Relaxed structures from a DFT study of SiHN(CH3)2 adsorbed on Mo/Si-terminated tetragonal MoSi2(110)

They can include metastable forms and reference structures, such as a clean host or a free molecule. Learned potentials proposed many of the starting structures, and made any amorphous part.

A slab (C2H7Mo28NSi57), relaxed in rev-vdW-DF2 with the first 42 atoms held:
95
Lattice="12.0174 0 0 -6.0044 10.4182 0 0 0 25" pbc="T T F"
Si 10.746 0.245 6
Mo 8.155 0.744 6
Si 5.564 1.243 6
Si 3.021 1.733 6
Mo 0.43 2.232 6
Si 9.857 2.732 6
Si 7.314 3.222 6
Mo 4.723 3.721 6
Si 2.132 4.22 6
Si -0.411 4.71 6
Mo -3.002 5.209 6
Si 6.424 5.708 6
Si 3.881 6.198 6
Mo 1.29 6.697 6
Si -1.301 7.197 6
Si -3.844 7.686 6
Mo 5.583 8.186 6
Si 2.992 8.685 6
Si 0.449 9.175 6
Mo -2.142 9.674 6
Si -4.733 10.173 6
Mo 0 0 8.274
Si 9.426 0.499 8.274
Si 6.884 0.989 8.274
Mo 4.293 1.488 8.274
Si 1.702 1.988 8.274
Si -0.841 2.477 8.274
Mo 8.585 2.977 8.274
Si 5.994 3.476 8.274
Si 3.451 3.966 8.274
Mo 0.86 4.465 8.274
Si -1.731 4.964 8.274
Si 7.744 5.454 8.274
Mo 5.153 5.953 8.274
Si 2.562 6.452 8.274
Si 0.019 6.942 8.274
Mo -2.572 7.441 8.274
Si 6.854 7.941 8.274
Si 4.312 8.431 8.274
Mo 1.721 8.93 8.274
Si -0.871 9.429 8.274
Si -3.413 9.919 8.274
Mo 8.158 0.761 10.495
Mo 0.431 2.232 10.515
Mo 4.727 3.716 10.507
Mo 9.013 5.207 10.507
Mo 5.58 8.185 10.509
Mo -2.143 9.678 10.509
Si 10.74 0.242 10.555
Si 5.567 1.242 10.559
Si 3.019 1.733 10.564
Si 9.861 2.731 10.564
Si 7.313 3.221 10.562
Si 2.132 4.206 10.589
Si -0.417 4.699 10.591
Si 6.435 5.705 10.556
Si 3.891 6.192 10.56
Mo 1.286 6.677 10.631
Si -1.311 7.197 10.56
Si -3.854 7.691 10.556
Si 2.994 8.695 10.581
Si 0.451 9.187 10.579
Si -4.733 10.169 10.558
Mo 4.294 1.489 12.714
Mo 8.583 2.974 12.712
Mo 5.189 5.938 12.702
Mo -2.606 7.457 12.702
Mo 1.732 8.987 12.727
Mo 6.009 10.414 12.702
Si 9.409 0.508 12.793
Si 6.903 0.992 12.792
Si 1.678 1.964 12.806
Si -0.823 2.453 12.808
Si 5.978 3.47 12.812
Si 3.501 3.961 12.795
Mo 0.848 4.394 12.814
Si -1.783 4.976 12.802
Si 7.772 5.456 12.825
Si 6.829 7.937 12.815
Si 4.354 8.436 12.838
Si -0.906 9.45 12.829
Si -3.403 9.925 12.807
Si 2.702 6.491 12.905
Si -0.094 7.026 12.902
Si 1.252 6.486 14.695
N 0.916 4.734 15.132
H 2.982 4.305 15.399
H -1.163 5.098 15.403
H 1.873 2.989 15.876
H -0.616 3.467 15.883
C 2.014 4.084 15.872
C -0.343 4.536 15.875
H 1.38 7.17 16.035
H 2.042 4.444 16.917
H -0.233 4.884 16.919

A slab (C2H7Mo28NSi57), relaxed in rev-vdW-DF2 with the first 42 atoms held:
95
Lattice="12.0174 0 0 -6.0044 10.4182 0 0 0 25" pbc="T T F"
Si 10.746 0.245 6
Mo 8.155 0.744 6
Si 5.564 1.243 6
Si 3.021 1.733 6
Mo 0.43 2.232 6
Si 9.857 2.732 6
Si 7.314 3.222 6
Mo 4.723 3.721 6
Si 2.132 4.22 6
Si -0.411 4.71 6
Mo -3.002 5.209 6
Si 6.424 5.708 6
Si 3.881 6.198 6
Mo 1.29 6.697 6
Si -1.301 7.197 6
Si -3.844 7.686 6
Mo 5.583 8.186 6
Si 2.992 8.685 6
Si 0.449 9.175 6
Mo -2.142 9.674 6
Si -4.733 10.173 6
Mo 0 0 8.274
Si 9.426 0.499 8.274
Si 6.884 0.989 8.274
Mo 4.293 1.488 8.274
Si 1.702 1.988 8.274
Si -0.841 2.477 8.274
Mo 8.585 2.977 8.274
Si 5.994 3.476 8.274
Si 3.451 3.966 8.274
Mo 0.86 4.465 8.274
Si -1.731 4.964 8.274
Si 7.744 5.454 8.274
Mo 5.153 5.953 8.274
Si 2.562 6.452 8.274
Si 0.019 6.942 8.274
Mo -2.572 7.441 8.274
Si 6.854 7.941 8.274
Si 4.312 8.431 8.274
Mo 1.721 8.93 8.274
Si -0.871 9.429 8.274
Si -3.413 9.919 8.274
Mo 8.152 0.735 10.534
Mo 0.43 2.235 10.513
Mo 4.723 3.724 10.517
Mo 9.014 5.209 10.518
Mo 1.292 6.71 10.539
Mo 5.59 8.185 10.507
Mo -2.144 9.676 10.517
Si 10.748 0.25 10.573
Si 5.563 1.244 10.575
Si 3.021 1.734 10.568
Si 9.855 2.732 10.571
Si 7.312 3.221 10.572
Si 2.133 4.218 10.567
Si -0.415 4.707 10.571
Si 6.429 5.706 10.57
Si 3.891 6.199 10.557
Si -1.309 7.2 10.559
Si -3.847 7.687 10.571
Si 3.001 8.688 10.553
Si 0.436 9.18 10.575
Si -4.732 10.176 10.567
Mo 0.002 0 12.721
Mo 4.288 1.491 12.724
Mo 8.581 2.972 12.723
Mo 0.861 4.465 12.722
Mo 5.147 5.962 12.728
Mo -2.575 7.442 12.717
Si 1.676 1.989 12.82
Si -0.816 2.474 12.824
Si 5.965 3.478 12.829
Si 3.477 3.949 12.829
Si -1.771 4.959 12.84
Si 7.766 5.457 12.832
Si 2.566 6.411 12.788
Si -0.005 6.902 12.792
Si 6.826 7.947 12.829
Si 4.338 8.45 12.777
Mo 1.731 8.912 12.764
Si -3.391 9.912 12.825
Si 9.396 0.504 12.857
Si 6.907 0.98 12.854
Si -0.903 9.433 12.852
Si 1.467 7.814 14.947
H 4.489 6.373 15.246
H 4.288 8.135 15.514
H 0.17 7.438 15.629
C 4.017 7.149 15.915
N 2.585 6.997 16.007
H 2.502 4.899 16.317
C 2.18 5.843 16.8
H 1.088 5.817 16.904
H 4.484 7.032 16.908
H 2.633 5.886 17.805

A slab (C2H7Mo28NSi57), relaxed in rev-vdW-DF2 with the first 42 atoms held:
95
Lattice="12.0174 0 0 -6.0044 10.4182 0 0 0 25" pbc="T T F"
Si 10.746 0.245 6
Mo 8.155 0.744 6
Si 5.564 1.243 6
Si 3.021 1.733 6
Mo 0.43 2.232 6
Si 9.857 2.732 6
Si 7.314 3.222 6
Mo 4.723 3.721 6
Si 2.132 4.22 6
Si -0.411 4.71 6
Mo -3.002 5.209 6
Si 6.424 5.708 6
Si 3.881 6.198 6
Mo 1.29 6.697 6
Si -1.301 7.197 6
Si -3.844 7.686 6
Mo 5.583 8.186 6
Si 2.992 8.685 6
Si 0.449 9.175 6
Mo -2.142 9.674 6
Si -4.733 10.173 6
Mo 0 0 8.274
Si 9.426 0.499 8.274
Si 6.884 0.989 8.274
Mo 4.293 1.488 8.274
Si 1.702 1.988 8.274
Si -0.841 2.477 8.274
Mo 8.585 2.977 8.274
Si 5.994 3.476 8.274
Si 3.451 3.966 8.274
Mo 0.86 4.465 8.274
Si -1.731 4.964 8.274
Si 7.744 5.454 8.274
Mo 5.153 5.953 8.274
Si 2.562 6.452 8.274
Si 0.019 6.942 8.274
Mo -2.572 7.441 8.274
Si 6.854 7.941 8.274
Si 4.312 8.431 8.274
Mo 1.721 8.93 8.274
Si -0.871 9.429 8.274
Si -3.413 9.919 8.274
Mo 8.157 0.739 10.506
Mo 0.431 2.229 10.507
Si 7.334 3.222 10.542
Si 2.112 4.23 10.542
Mo -2.997 5.213 10.508
Mo 1.283 6.703 10.507
Mo 5.582 8.179 10.521
Mo -2.144 9.668 10.501
Si 10.746 0.241 10.56
Si 5.563 1.236 10.591
Si 3.019 1.726 10.592
Si 9.872 2.724 10.553
Mo 4.726 3.735 10.604
Si -0.427 4.714 10.554
Si 6.442 5.712 10.588
Si 3.866 6.21 10.585
Si -1.301 7.202 10.565
Si -3.85 7.69 10.576
Si 2.997 8.683 10.574
Si 0.446 9.178 10.561
Si -4.728 10.171 10.56
Mo 8.625 2.959 12.695
Mo 0.818 4.477 12.693
Mo -2.565 7.462 12.717
Mo 1.716 8.931 12.716
Mo 6.013 10.409 12.705
Si 9.421 0.488 12.802
Si 6.941 0.959 12.842
Mo 4.289 1.478 12.765
Si -0.815 2.472 12.818
Si 6.149 3.374 12.812
Si 3.268 3.929 12.812
Si -1.761 4.97 12.828
Si 7.814 5.451 12.848
Mo 5.156 5.976 12.801
Si 2.495 6.469 12.839
Si 0.028 6.948 12.812
Si 6.817 7.946 12.848
Si 4.344 8.424 12.843
Si -0.891 9.452 12.8
Si -3.389 9.925 12.801
Si 1.635 1.974 12.852
Si 4.79 4.078 14.515
H 5.138 5.814 14.633
H 4.3 1.806 15.974
N 4.74 3.854 16.214
H 5.16 5.855 16.733
C 4.473 2.538 16.778
C 4.97 4.886 17.212
H 5.327 2.188 17.387
H 3.575 2.561 17.422
H 5.843 4.633 17.842
H 4.091 4.991 17.874

A slab (C2H7Mo28NSi57), relaxed in rev-vdW-DF2 with the first 42 atoms held:
95
Lattice="12.0174 0 0 -6.0044 10.4182 0 0 0 25" pbc="T T F"
Si 10.746 0.245 6
Mo 8.155 0.744 6
Si 5.564 1.243 6
Si 3.021 1.733 6
Mo 0.43 2.232 6
Si 9.857 2.732 6
Si 7.314 3.222 6
Mo 4.723 3.721 6
Si 2.132 4.22 6
Si -0.411 4.71 6
Mo -3.002 5.209 6
Si 6.424 5.708 6
Si 3.881 6.198 6
Mo 1.29 6.697 6
Si -1.301 7.197 6
Si -3.844 7.686 6
Mo 5.583 8.186 6
Si 2.992 8.685 6
Si 0.449 9.175 6
Mo -2.142 9.674 6
Si -4.733 10.173 6
Mo 0 0 8.274
Si 9.426 0.499 8.274
Si 6.884 0.989 8.274
Mo 4.293 1.488 8.274
Si 1.702 1.988 8.274
Si -0.841 2.477 8.274
Mo 8.585 2.977 8.274
Si 5.994 3.476 8.274
Si 3.451 3.966 8.274
Mo 0.86 4.465 8.274
Si -1.731 4.964 8.274
Si 7.744 5.454 8.274
Mo 5.153 5.953 8.274
Si 2.562 6.452 8.274
Si 0.019 6.942 8.274
Mo -2.572 7.441 8.274
Si 6.854 7.941 8.274
Si 4.312 8.431 8.274
Mo 1.721 8.93 8.274
Si -0.871 9.429 8.274
Si -3.413 9.919 8.274
Mo 8.156 0.751 10.521
Mo 0.438 2.227 10.507
Mo 4.718 3.716 10.508
Si -0.392 4.7 10.542
Si 6.404 5.708 10.543
Mo 1.289 6.7 10.507
Mo 5.581 8.191 10.506
Mo -2.14 9.68 10.501
Si 10.741 0.247 10.573
Si 5.571 1.24 10.576
Si 3.022 1.728 10.565
Si 9.872 2.72 10.585
Si 7.296 3.217 10.588
Si 2.148 4.216 10.553
Mo 9.012 5.194 10.604
Si 3.866 6.205 10.553
Si -1.298 7.204 10.592
Si -3.842 7.694 10.591
Si 2.992 8.688 10.56
Si 0.444 9.177 10.56
Si -4.73 10.17 10.561
Mo 4.286 1.468 12.717
Mo 0.902 4.453 12.693
Mo 5.112 5.971 12.695
Mo 1.72 8.939 12.705
Mo -6 10.417 12.716
Si 9.394 0.506 12.843
Si 6.921 0.983 12.847
Si 1.692 1.983 12.812
Si -0.774 2.462 12.838
Mo 8.582 2.954 12.8
Si 5.923 3.478 12.847
Si 3.481 3.96 12.828
Si -1.548 5.002 12.812
Si 7.589 5.556 12.812
Si 2.535 6.458 12.818
Mo -2.569 7.453 12.765
Si 6.796 7.971 12.842
Si 4.316 8.443 12.801
Si -0.895 9.423 12.8
Si -3.393 9.896 12.8
Si 0.085 6.956 12.852
Si 8.946 4.852 14.515
H 8.601 3.112 14.63
H -2.634 7.133 15.979
N 8.989 5.075 16.214
H 8.602 3.065 16.725
C -2.778 6.392 16.781
C 8.786 4.033 17.209
H -1.868 6.384 17.41
H -3.628 6.721 17.406
H 9.675 3.934 17.858
H 7.919 4.27 17.852

A slab (C2H7Mo28NSi57), relaxed in rev-vdW-DF2 with the first 42 atoms held:
95
Lattice="12.0174 0 0 -6.0044 10.4182 0 0 0 25" pbc="T T F"
Si 10.746 0.245 6
Mo 8.155 0.744 6
Si 5.564 1.243 6
Si 3.021 1.733 6
Mo 0.43 2.232 6
Si 9.857 2.732 6
Si 7.314 3.222 6
Mo 4.723 3.721 6
Si 2.132 4.22 6
Si -0.411 4.71 6
Mo -3.002 5.209 6
Si 6.424 5.708 6
Si 3.881 6.198 6
Mo 1.29 6.697 6
Si -1.301 7.197 6
Si -3.844 7.686 6
Mo 5.583 8.186 6
Si 2.992 8.685 6
Si 0.449 9.175 6
Mo -2.142 9.674 6
Si -4.733 10.173 6
Mo 0 0 8.274
Si 9.426 0.499 8.274
Si 6.884 0.989 8.274
Mo 4.293 1.488 8.274
Si 1.702 1.988 8.274
Si -0.841 2.477 8.274
Mo 8.585 2.977 8.274
Si 5.994 3.476 8.274
Si 3.451 3.966 8.274
Mo 0.86 4.465 8.274
Si -1.731 4.964 8.274
Si 7.744 5.454 8.274
Mo 5.153 5.953 8.274
Si 2.562 6.452 8.274
Si 0.019 6.942 8.274
Mo -2.572 7.441 8.274
Si 6.854 7.941 8.274
Si 4.312 8.431 8.274
Mo 1.721 8.93 8.274
Si -0.871 9.429 8.274
Si -3.413 9.919 8.274
Mo 0.427 2.232 10.509
Mo 4.722 3.725 10.51
Mo -2.999 5.226 10.495
Mo 1.291 6.697 10.515
Mo 5.588 8.181 10.507
Mo -2.144 9.672 10.508
Si 10.755 0.239 10.56
Mo 8.151 0.724 10.631
Si 5.554 1.244 10.56
Si 3.011 1.738 10.556
Si 9.859 2.742 10.581
Si 7.316 3.234 10.58
Si 2.132 4.216 10.558
Si -0.417 4.707 10.555
Si 6.427 5.707 10.559
Si 3.879 6.197 10.564
Si -1.296 7.196 10.564
Si -3.844 7.687 10.562
Si 2.993 8.671 10.589
Si 0.444 9.164 10.591
Si -4.722 10.17 10.556
Mo 4.259 1.504 12.702
Mo 8.597 3.034 12.727
Mo 0.857 4.461 12.702
Mo 5.155 5.954 12.714
Mo -2.574 7.439 12.712
Mo -5.968 10.403 12.701
Si 1.676 1.984 12.816
Si -0.799 2.483 12.838
Si 5.959 3.497 12.83
Si 3.462 3.972 12.808
Si -1.747 4.973 12.793
Si 7.763 5.457 12.792
Si 2.539 6.428 12.806
Si 0.037 6.918 12.808
Si 6.839 7.936 12.812
Si 4.362 8.426 12.794
Mo 1.709 8.859 12.814
Si -0.922 9.441 12.803
Si -3.385 9.921 12.825
Si 9.566 0.537 12.904
Si 6.771 1.072 12.902
Si 8.117 0.533 14.695
N 1.78 9.199 15.132
H 3.847 8.768 15.394
H -0.299 9.564 15.408
H 2.738 7.454 15.875
H 0.247 7.93 15.879
C 2.879 8.548 15.87
C 0.521 8.999 15.876
H 8.245 1.219 16.034
H 2.911 8.91 16.915
H 0.631 9.341 16.922
